Relaxed structures from a DFT study of an ordered monolayer of the thiol C11H25NS (R-SH → RS* + ½ H2, R = 11-aminoundecyl) on bare Au(111)

They can include metastable forms, forms that only their symmetry keeps from distorting, and reference structures, such as a clean host or a free molecule. Many lattices were held, and may come from another functional. Learned potentials proposed many of the starting structures, and made any amorphous part.

A slab (20 Au, 22 C, 48 H, 2 N and 2 S atoms), relaxed in rev-vdW-DF2 with the first 10 atoms held:
94
Lattice="-1.4497 7.5328 0 -4.3491 -2.5109 0 0 0 42" pbc="T T F"
Au -4.349 -0.837 1
Au -1.45 -0.837 1
Au -2.899 1.674 1
Au -4.349 4.185 1
Au -1.45 4.185 1
Au -2.899 -1.674 3.367
Au -4.349 0.837 3.367
Au -1.45 0.837 3.367
Au -2.899 3.348 3.367
Au -1.45 5.859 3.367
Au -1.43 2.493 5.744
Au -5.755 4.979 5.713
Au -2.825 0.005 5.772
Au -4.313 2.442 5.801
Au -2.842 5.002 5.755
Au -4.244 -0.91 8.03
Au -4.303 4.148 8.08
Au -1.3 4.125 8.221
Au -2.802 6.613 8.193
Au -2.791 1.579 8.279
S -2.241 3.002 10.245
S -1.74 -0.921 10.532
H -0.343 1.541 10.678
H -1.092 5.422 10.791
H -4.369 0.723 11.144
C -0.764 2.421 11.191
H -5.278 4.616 11.269
C -1.589 6.243 11.332
H -1.776 1.179 12.632
C -1.139 2.082 12.632
H -2.475 4.924 12.781
C -1.862 5.844 12.778
H -3.596 -1.415 13.013
H -4.295 2.362 13.07
H -1.743 2.899 13.067
H -2.473 6.621 13.272
C -4.24 -0.658 13.497
H -3.643 0.273 13.516
C -4.93 3.111 13.58
H -4.341 4.047 13.594
C -4.548 -1.089 14.933
H -0.754 0.465 14.922
C -5.216 2.665 15.013
H -1.417 4.216 14.993
H -4.046 5.58 15.299
H -3.264 1.807 15.377
H -0.876 2.156 15.407
H -1.55 5.903 15.493
C -3.291 -1.245 15.791
H -2.755 -0.278 15.832
C -3.961 2.512 15.869
H -3.429 3.481 15.915
C -3.573 -1.723 17.217
H -4.775 1.055 17.243
H -5.54 4.832 17.18
C -4.259 2.033 17.289
H -3.051 5 17.594
H -4.283 -1.027 17.704
H -2.293 1.226 17.685
H -4.978 2.726 17.766
H -1.81 -0.865 18.134
C -3.769 5.686 18.083
C -3.015 1.912 18.167
H -2.508 2.894 18.219
H -4.557 4.205 19.45
H -3.814 0.435 19.529
C -4.059 5.192 19.5
C -3.318 1.422 19.582
H -2.08 4.416 19.906
H -3.34 -1.663 19.981
H -1.343 0.65 19.998
H -4.054 2.101 20.054
C -2.816 5.091 20.383
H -2.325 6.082 20.438
C -2.082 1.321 20.475
H -1.591 2.312 20.536
H -2.856 -0.183 21.827
H -3.578 3.595 21.753
C -3.123 4.603 21.799
C -2.395 0.821 21.885
H -0.382 0.159 22.29
H -1.133 3.895 22.251
H -3.882 5.255 22.267
H -3.153 1.471 22.361
C -1.898 4.561 22.706
C -1.171 0.761 22.794
H -1.443 5.566 22.751
H -0.753 1.776 22.911
H -1.746 -0.734 24.107
N -1.529 0.269 24.129
H -2.571 3.202 24.111
N -2.275 4.184 24.074
H -1.474 4.264 24.705
H -0.744 0.377 24.775

A slab (20 Au, 22 C, 48 H, 2 N and 2 S atoms), relaxed in rev-vdW-DF2 with the first 10 atoms held:
94
Lattice="-1.4497 7.5328 0 -4.3491 -2.5109 0 0 0 42" pbc="T T F"
Au -4.349 -0.837 1
Au -1.45 -0.837 1
Au -2.899 1.674 1
Au -4.349 4.185 1
Au -1.45 4.185 1
Au -2.899 -1.674 3.367
Au -4.349 0.837 3.367
Au -1.45 0.837 3.367
Au -2.899 3.348 3.367
Au -1.45 5.859 3.367
Au -2.831 -0.022 5.664
Au -1.426 2.547 5.742
Au -5.753 4.93 5.722
Au -4.311 2.484 5.813
Au -2.893 4.995 5.897
Au -4.237 -0.908 7.943
Au -2.82 1.583 8.05
Au -2.819 6.595 8.232
Au -1.414 4.038 8.298
Au -4.305 4.179 8.355
S -1.962 0.522 10.156
S -4.66 2.601 10.253
H -4.244 -0.128 10.705
H -3.088 -1.461 10.973
C -3.255 -0.38 11.118
H -2.031 6.5 11.274
C -1.372 5.69 11.623
H -3.168 4.522 11.936
H -1.689 3.583 12.104
H -4.992 3.627 12.322
C -2.139 4.567 12.333
C -3.157 0.012 12.59
H -3.395 1.089 12.696
H -2.115 -0.113 12.939
H -0.79 1.866 13.185
H -3.901 -1.9 13.272
C -4.087 -0.827 13.473
C -2.129 4.802 13.848
H -2.425 5.848 14.058
H -1.084 4.711 14.202
H -2.805 2.816 14.408
H -4.075 4.05 14.428
C -3.013 3.871 14.676
C -3.897 -0.559 14.966
H -2.839 -0.741 15.236
H -4.083 0.512 15.176
H -0.296 0.027 15.606
H -1.507 1.315 15.635
C -0.446 1.096 15.858
C -2.798 4.075 16.177
H -1.742 3.855 16.423
H -2.944 5.147 16.417
H -3.578 2.164 16.827
H -4.766 3.473 16.85
C -3.708 3.237 17.071
C -4.532 -1.209 17.349
H -3.471 -1.439 17.566
H -4.665 -0.138 17.598
H -2.392 6.921 18.016
H -2.137 0.69 18.05
C -1.075 0.461 18.259
C -3.436 3.452 18.56
H -2.374 3.228 18.773
H -3.572 4.524 18.803
H -4.166 1.537 19.247
H -1.037 5.326 19.253
C -4.322 2.61 19.477
C -0.786 0.685 19.742
H -4.065 -2.028 19.939
H -0.94 1.756 19.983
H -2.71 0.007 20.468
H -2.904 6.294 20.476
C -1.639 -0.165 20.683
C -4.059 2.849 20.964
H -2.984 2.699 21.177
H -4.268 3.91 21.207
H -1.61 4.535 21.623
H -4.607 0.887 21.682
C -4.886 1.942 21.874
C -1.354 0.129 22.155
H -0.273 0.019 22.359
H -1.604 1.187 22.37
H -3.206 -0.725 22.861
H -3.26 5.717 22.991
C -2.125 -0.765 23.119
C -4.701 2.239 23.36
H -3.617 2.31 23.589
H -5.13 3.229 23.597
H -0.578 2.853 24.15
N -1.07 3.752 24.177
N -1.84 -0.382 24.511
H -2.225 0.547 24.707
H -2.289 -1.033 25.161
H -1.09 4.045 25.157

A slab (20 Au, 22 C, 48 H, 2 N and 2 S atoms), relaxed in rev-vdW-DF2 with the first 10 atoms held:
94
Lattice="-1.4497 7.5328 0 -4.3491 -2.5109 0 0 0 42" pbc="T T F"
Au -4.349 -0.837 1
Au -1.45 -0.837 1
Au -2.899 1.674 1
Au -4.349 4.185 1
Au -1.45 4.185 1
Au -2.899 -1.674 3.367
Au -4.349 0.837 3.367
Au -1.45 0.837 3.367
Au -2.899 3.348 3.367
Au -1.45 5.859 3.367
Au -4.302 2.543 5.726
Au -1.401 2.469 5.694
Au -2.861 -0.021 5.773
Au -5.785 4.988 5.846
Au -2.895 5.042 5.763
Au -1.39 4.113 8.006
Au -4.16 -0.744 8.122
Au -2.946 1.769 8.082
Au -4.335 4.134 8.247
Au -2.795 6.481 8.319
S -1.375 0.927 9.822
S -3.9 4.884 10.512
H -1.526 4.395 10.702
H -2.544 2.999 11.136
C -2.432 4.086 11.257
C -1.137 0.84 11.657
H -0.351 0.081 11.8
H -0.727 1.822 11.947
H -3.227 1.178 12.144
H -2.721 -0.523 12.152
C -2.401 0.497 12.428
C -2.297 4.466 12.733
H -2.102 5.551 12.818
H -1.385 3.966 13.119
H -4.373 4.673 13.324
H -3.758 3.024 13.43
C -3.486 4.08 13.618
C -2.131 0.591 13.933
H -1.258 -0.044 14.185
H -1.833 1.626 14.188
H -4.199 0.79 14.539
H -3.59 -0.87 14.587
C -3.314 0.179 14.805
C -3.209 4.277 15.109
H -2.937 5.333 15.299
H -2.318 3.682 15.395
H -5.271 4.486 15.737
H -4.662 2.83 15.799
C -4.382 3.881 16.006
C -3.022 0.339 16.296
H -2.739 1.39 16.501
H -2.133 -0.267 16.561
H -0.729 3.062 16.937
H -4.468 -1.107 17.012
C -4.187 -0.053 17.202
C -4.092 4.043 17.499
H -3.819 5.094 17.71
H -3.199 3.441 17.763
H -1.806 6.739 18.128
H -1.181 5.088 18.185
C -5.26 3.63 18.395
C -3.871 0.135 18.684
H -2.973 -0.461 18.942
H -3.591 1.19 18.868
H -0.937 1.195 19.448
H -1.569 2.843 19.364
C -0.665 2.255 19.619
C -4.977 3.794 19.89
H -4.716 4.848 20.101
H -4.082 3.2 20.163
H -2.701 6.468 20.473
H -2.055 4.827 20.572
C -1.805 5.887 20.771
C -4.666 -0.048 21.091
H -3.734 -0.602 21.319
H -4.424 1.018 21.263
H -2.353 2.55 21.841
H -1.62 0.943 21.924
C -1.406 2.018 22.066
C -1.563 6.086 22.268
H -5.683 4.635 22.475
H -5.019 2.999 22.583
H -3.665 6.18 22.729
H -2.94 4.579 22.972
C -2.763 5.667 23.111
C -1.025 2.268 23.532
H -4.374 -0.671 23.725
H -0.915 3.361 23.683
H -2.907 1.912 24.307
N -1.928 1.731 24.544
N -2.597 6.061 24.516
H -1.797 0.715 24.63
H -1.76 5.624 24.916
H -3.385 5.729 25.079

A slab (12 Au, 11 C, 24 H, 1 N and 1 S atoms), relaxed in rev-vdW-DF2 with the first 6 atoms held:
49
Lattice="0 5.0219 0 -4.3491 -2.5109 0 0 0 42" pbc="T T F"
Au -1.45 -0.837 1
Au -2.899 1.674 1
Au 0 1.674 1
Au -2.899 -1.674 3.367
Au -1.45 0.837 3.367
Au 0 3.348 3.367
Au -1.45 2.48 5.726
Au -2.95 0.018 5.773
Au -4.296 2.526 5.774
Au -1.453 -0.815 7.978
Au -4.287 -0.765 8.264
Au -2.958 1.755 8.284
S -1.448 1.546 10.237
H -0.793 3.873 10.498
C -1.304 3.143 11.145
H -2.326 3.515 11.331
H -3.903 -0.055 12.201
H -4.024 2.417 12.448
C -0.52 2.943 12.437
H -1.065 2.258 13.113
C -0.245 4.276 13.137
H -1.201 -0.221 13.326
H -2.893 1.041 14.261
H -2.881 -1.473 14.422
C -3.828 1.604 14.449
C -3.487 2.935 15.116
H -0.068 3.492 15.15
H -0.071 0.998 15.287
H -1.812 2.202 16.275
H -1.784 -0.303 16.407
C -2.742 2.78 16.441
C -2.399 -0.908 17.101
H -3.351 2.171 17.136
H -3.331 -0.329 17.257
H -0.735 3.388 18.279
H -0.711 0.884 18.383
C -1.667 3.968 18.434
C -1.327 0.286 19.083
H -2.28 3.367 19.131
H -2.259 0.865 19.23
H -4.024 -0.407 20.334
H -3.998 2.104 20.276
C -0.593 0.152 20.418
C -0.271 1.503 21.045
H -1.21 -0.445 21.118
H -1.216 2.06 21.218
N -3.811 -1.176 22.265
H -3.596 -0.261 22.671
H -0.005 0.83 22.972

A slab (12 Au, 11 C, 24 H, 1 N and 1 S atoms), relaxed in rev-vdW-DF2 with the first 6 atoms held:
49
Lattice="0 5.0219 0 -4.3491 -2.5109 0 0 0 42" pbc="T T F"
Au -1.45 -0.837 1
Au -2.899 1.674 1
Au 0 1.674 1
Au -2.899 -1.674 3.367
Au -1.45 0.837 3.367
Au 0 3.348 3.367
Au -2.872 0.017 5.729
Au -4.337 2.458 5.776
Au -1.487 2.55 5.776
Au -0.019 1.66 7.981
Au -2.996 1.693 8.271
Au -1.493 4.093 8.286
S -2.065 0.478 10.243
H -0.062 2.399 10.487
C -3.528 -0.187 11.142
H -3.344 -1.256 11.34
H -3.813 1.681 12.182
C -3.758 0.603 12.425
H -1.55 2.859 12.422
H -2.899 0.474 13.109
C -0.707 2.695 13.118
H -0.688 1.605 13.314
H -0.943 -0.486 14.228
H -3.115 -1.737 14.388
C -0.959 3.446 14.424
C -2.283 3.072 15.087
H -0.126 3.255 15.128
H -2.31 1.978 15.261
H -2.496 -0.129 16.238
C -2.528 -1.223 16.409
H -0.338 1.141 16.372
C -3.855 -1.594 17.068
H -1.697 3.581 17.107
H -3.888 2.331 17.229
H -4.072 0.213 18.238
C -4.098 -0.883 18.398
H -1.905 1.47 18.356
H -3.266 -1.104 19.093
C -1.074 1.243 19.052
H -1.099 0.145 19.199
H -3.475 1.754 20.322
H -1.326 3.038 20.25
C -1.326 1.94 20.389
C -2.65 1.527 21.021
H -0.495 1.711 21.086
H -2.655 0.427 21.172
N -2.902 2.285 22.259
H -3.804 2.012 22.659
H -2.194 2.046 22.96

A slab (12 Au, 11 C, 24 H, 1 N and 1 S atoms), relaxed in rev-vdW-DF2 with the first 6 atoms held:
49
Lattice="0 5.0219 0 -4.3491 -2.5109 0 0 0 42" pbc="T T F"
Au -1.45 -0.837 1
Au -2.899 1.674 1
Au 0 1.674 1
Au -2.899 -1.674 3.367
Au -1.45 0.837 3.367
Au 0 3.348 3.367
Au -2.9 -0.046 5.734
Au -0.054 -0.004 5.776
Au -1.401 2.508 5.769
Au -2.893 1.656 7.991
Au -0.062 1.641 8.262
Au -1.376 4.145 8.289
S -2.91 -0.563 10.199
H -3.146 2.081 10.757
C -3.097 3.019 11.331
H -0.885 0.659 11.499
H -2.185 2.998 11.953
C -0.004 0.739 12.162
H -4.347 -0.733 12.542
H -0.172 3.765 13.001
H -2.321 -0.051 13.436
C -0.168 4.814 13.352
H -3.648 2.396 14.032
C -1.458 0.097 14.112
H -1.47 1.174 14.371
H -1.643 3.225 15.158
C -1.663 -0.713 15.39
H -3.821 -0.565 15.407
C -2.974 -0.362 16.091
H -0.815 4.484 16.079
H -2.999 0.73 16.278
H -3.161 2.831 17.239
C -3.197 -1.097 17.412
H -1.007 1.521 17.398
H -2.361 -0.875 18.102
C -0.173 1.779 18.079
H -0.224 2.878 18.211
H -0.3 0.005 19.318
H -2.559 1.129 19.383
C -0.389 1.102 19.432
H -3.933 -1.096 20.124
C -1.739 1.444 20.054
H -1.82 2.544 20.155
H -1.818 -0.288 21.347
C -1.952 0.808 21.422
N -3.319 1.071 21.902
H -3.504 2.079 21.892
H -1.161 1.182 22.11
H -3.434 0.762 22.871

A slab (28 Au, 22 C, 48 H, 2 N and 2 S atoms), relaxed in rev-vdW-DF2 with the first 14 atoms held:
102
Lattice="-2.8994 10.0437 0 -4.3491 -2.5109 0 0 0 42" pbc="T T F"
Au -4.349 -0.837 1
Au -1.45 -0.837 1
Au -2.899 1.674 1
Au -4.349 4.185 1
Au -1.45 4.185 1
Au -5.799 6.696 1
Au -2.899 6.696 1
Au -2.899 -1.674 3.367
Au -4.349 0.837 3.367
Au -1.45 0.837 3.367
Au -5.799 3.348 3.367
Au -2.899 3.348 3.367
Au -4.349 5.859 3.367
Au -2.899 8.37 3.367
Au -2.861 4.997 5.707
Au -5.759 5.072 5.737
Au -2.841 0.036 5.788
Au -4.34 2.47 5.807
Au -1.444 2.525 5.751
Au -4.351 7.554 5.763
Au -2.889 10.005 5.792
Au -4.275 -0.845 8.033
Au -2.777 6.641 8.026
Au -4.278 4.208 8.08
Au -2.798 1.561 8.288
Au -1.288 4.227 8.267
Au -5.68 6.606 8.268
Au -4.156 9.207 8.307
S -2.391 3.124 10.171
S -5.122 7.972 10.24
H -3.04 6.711 10.535
H -4.707 -0.624 10.751
H -4.837 5.134 11.165
C -3.852 7.047 11.206
H -2.311 0.443 11.331
C -1.214 2.287 11.319
C -4.507 5.873 11.922
H -3.424 7.775 11.917
H -5.19 0.562 12.001
C -1.961 1.19 12.065
H -2.68 4.829 12.436
H -5.425 6.224 12.435
H -2.869 1.617 12.532
H -0.214 0.061 12.662
H -4.591 3.281 12.862
C -3.594 5.193 12.943
C -1.12 0.489 13.133
H -5.182 8.714 13.08
C -4.307 4.029 13.63
H -3.261 5.929 13.7
C -1.916 -0.61 13.836
H -0.758 1.226 13.879
H -5.263 4.395 14.058
H -2.826 -0.169 14.286
H -2.547 2.967 14.329
H -3.106 8.264 14.479
H -4.551 1.461 14.614
C -3.503 3.349 14.737
H -5.166 6.849 14.792
C -4.034 8.688 14.916
C -4.279 2.205 15.39
H -3.226 4.095 15.505
C -4.846 7.57 15.568
H -3.697 9.403 15.693
H -5.243 2.595 15.774
H -5.781 7.994 15.984
H -2.572 1.107 16.153
H -4.62 -0.361 16.349
H -3.156 6.405 16.26
C -3.537 1.502 16.525
H -5.233 4.993 16.525
C -4.096 6.826 16.671
C -4.351 0.366 17.142
H -3.277 2.238 17.309
C -4.92 5.709 17.309
H -0.968 3.28 17.509
H -3.782 7.545 17.454
H -5.857 6.136 17.714
H -2.686 -0.782 17.911
H -3.258 4.512 18
H -0.412 0.301 18.081
C -3.643 -0.367 18.281
H -5.398 3.173 18.286
C -4.183 4.959 18.417
C -4.494 -1.486 18.878
H -3.37 0.35 19.076
C -5.035 3.871 19.066
H -1.104 1.433 19.248
H -3.847 5.673 19.193
H -5.938 4.322 19.518
H -3.383 2.63 19.693
H -5.746 7.397 19.657
H -3.487 8.6 19.882
C -6.711 7.815 20.022
C -4.298 3.081 20.142
H -1.135 3.905 20.07
N -3.267 9.314 20.583
H -3.554 -1.516 20.823
N -5.195 2.096 20.758
H -3.947 3.767 20.932
H -2.833 8.828 21.371
H -4.726 1.592 21.514

A slab (28 Au, 22 C, 48 H, 2 N and 2 S atoms), relaxed in rev-vdW-DF2 with the first 14 atoms held:
102
Lattice="-2.8994 10.0437 0 -4.3491 -2.5109 0 0 0 42" pbc="T T F"
Au -4.349 -0.837 1
Au -1.45 -0.837 1
Au -2.899 1.674 1
Au -4.349 4.185 1
Au -1.45 4.185 1
Au -5.799 6.696 1
Au -2.899 6.696 1
Au -2.899 -1.674 3.367
Au -4.349 0.837 3.367
Au -1.45 0.837 3.367
Au -5.799 3.348 3.367
Au -2.899 3.348 3.367
Au -4.349 5.859 3.367
Au -2.899 8.37 3.367
Au -2.875 0.025 5.741
Au -5.756 5.088 5.747
Au -4.333 2.517 5.763
Au -1.447 2.554 5.786
Au -2.841 5.029 5.754
Au -4.373 7.568 5.752
Au -2.91 10.008 5.797
Au -4.31 -0.831 8.034
Au -2.821 6.764 8.043
Au -4.272 4.285 8.123
Au -2.784 1.782 8.153
Au -1.369 -0.768 8.266
Au -1.452 4.364 8.347
Au -5.729 6.673 8.329
S -4.151 1.317 10.135
S -5.206 8.102 10.284
H -2.946 7.218 10.433
H -3.38 3.504 10.931
C -3.802 7.27 11.132
H -1.472 1.94 11.209
C -3.538 2.519 11.403
H -4.111 6.234 11.353
C -2.252 1.945 11.992
H -4.335 2.609 12.162
H -5.646 5.022 12.19
H -3.223 9.082 12.158
H -2.417 0.885 12.259
C -3.387 8.014 12.393
H -4.005 -0.29 12.941
C -6.444 4.898 12.947
H -1.616 3.772 12.981
H -2.22 6.314 13.071
H -4.193 7.968 13.15
C -1.745 2.699 13.223
C -4.772 -0.39 13.733
H -0.541 1.031 13.889
H -2.505 2.656 14.028
H -3.877 5.18 13.989
H -5.921 6.607 14.165
C -5.996 5.506 14.272
H -2.161 -0.073 14.702
C -4.655 4.948 14.742
H -4.712 3.841 14.781
H -4.21 1.346 14.909
C -4.275 0.246 15.032
H -2.42 7.836 15.044
H -2.966 -1.401 15.54
C -2.917 -0.295 15.48
H -5.022 0.078 15.832
H -2.091 5.236 15.793
C -4.219 5.475 16.105
H -4.197 6.583 16.08
H -0.318 0.064 16.463
C -2.854 4.953 16.544
H -2.87 3.844 16.551
C -2.442 0.253 16.827
H -2.433 1.361 16.795
H -4.979 5.206 16.864
C -1.057 -0.258 17.222
H -3.955 8.678 17.186
H -3.175 -0.017 17.612
H -4.647 2.764 17.613
C -2.43 5.459 17.92
H -2.427 6.568 17.909
H -5.717 7.534 18.209
H -5.395 1.342 18.346
C -5.404 2.45 18.359
C -0.588 0.193 18.608
H -0.583 1.299 18.658
H -3.19 5.169 18.67
H -6.452 6.076 18.883
C -6.452 7.18 18.959
H -1.321 -0.136 19.37
H -2.867 2.811 19.391
C -4.997 2.948 19.745
H -5.031 4.055 19.774
H -3.956 7.297 19.97
H -3.553 1.389 20.186
C -3.595 2.493 20.161
H -3.069 -1.371 20.447
C -5.968 7.564 20.353
H -5.726 2.59 20.497
N -4.661 6.946 20.626
H -6.683 7.188 21.106
N -3.127 2.99 21.46
H -3.275 4.003 21.511
H -4.332 7.189 21.564
H -3.691 2.583 22.212

A slab (28 Au, 22 C, 48 H, 2 N and 2 S atoms), relaxed in rev-vdW-DF2 with the first 14 atoms held:
102
Lattice="-7.2484 2.5109 0 -5.7987 -5.0219 0 0 0 42" pbc="T T F"
Au -8.698 -3.348 1
Au -5.799 -3.348 1
Au -10.148 -0.837 1
Au -7.248 -0.837 1
Au -4.349 -0.837 1
Au -1.45 -0.837 1
Au -5.799 1.674 1
Au -7.248 -4.185 3.367
Au -11.598 -1.674 3.367
Au -8.698 -1.674 3.367
Au -5.799 -1.674 3.367
Au -2.899 -1.674 3.367
Au -7.248 0.837 3.367
Au -4.349 0.837 3.367
Au -5.795 -5.004 5.743
Au -10.131 -2.532 5.708
Au -2.932 -0.06 5.73
Au -8.666 -0.024 5.72
Au -4.327 -2.557 5.833
Au -7.222 -2.523 5.782
Au -5.803 -0.037 5.794
Au -8.717 -3.454 8.068
Au -10.053 -0.864 8.098
Au -1.397 -0.826 8.095
Au -5.763 1.753 8.128
Au -7.121 -0.708 8.241
Au -5.9 -3.365 8.282
Au -4.284 -0.829 8.252
S -8.662 -1.32 10.124
S -4.694 -2.308 10.198
H -2.063 -0.754 10.726
H -5.638 0.687 10.814
H -7.639 1.489 11.252
H -6.616 -1.481 11.396
H -4.043 0.224 11.405
C -5.529 -1.357 11.516
C -1.444 -1.226 11.514
C -8.964 -0.211 11.57
C -5.123 0.11 11.608
H -10.023 -0.389 11.821
H -7.951 -3.589 12.343
H -11.571 -2.288 12.445
H -5.228 -1.891 12.436
H -8.349 -0.668 12.365
H -6.283 -3.93 12.805
H -9.91 -2.666 12.903
C -1.783 -0.636 12.892
C -5.453 0.663 12.994
C -7.332 -4.16 13.063
H -2.844 -0.855 13.123
C -10.964 -2.87 13.167
H -6.515 0.467 13.231
H -8.448 1.334 13.664
H -4.873 0.096 13.751
H -8.163 -1.659 14.109
H -4.518 -2.868 14.168
H -6.447 -1.895 14.441
C -7.627 -3.713 14.499
H -10.053 -0.6 14.505
C -11.244 -2.407 14.597
H -8.66 -4.011 14.766
C -7.458 -2.216 14.753
C -11.065 -0.909 14.824
H -12.275 -2.697 14.877
H -6.968 -4.274 15.191
H -10.581 -2.962 15.29
H -8.36 0.206 15.802
H -4.725 -0.992 15.853
H -2.985 -1.119 16.101
H -6.621 0.072 16.058
C -7.688 -1.806 16.209
C -4.045 -2.997 16.275
C -7.597 -0.297 16.427
H -8.679 -2.163 16.545
C -3.958 -1.486 16.479
H -5.034 -3.356 16.615
H -6.948 -2.316 16.856
H -10.553 -0.99 16.925
H -1.263 -0.39 17.444
H -4.881 0.929 17.473
H -3.135 0.862 17.693
H -6.764 2.036 17.66
C -4.137 -1.048 17.932
C -7.78 0.131 17.883
C -4.088 0.47 18.092
C -7.72 1.648 18.057
H -5.093 -1.444 18.32
H -8.737 -0.265 18.269
H -6.996 -0.341 18.504
H -3.352 -1.515 18.554
H -7.054 -3.491 19.134
H -10.854 -2.194 19.197
C -0.621 -0.403 19.502
C -4.247 0.949 19.53
N -6.273 -3.966 19.6
N -10.003 -2.605 19.599
H -1.583 -0.786 19.906
H -5.175 0.507 19.955
H -3.414 0.56 20.14
H -7.074 1.651 20.116
H -6.297 -3.664 20.577
H -9.969 -2.289 20.57
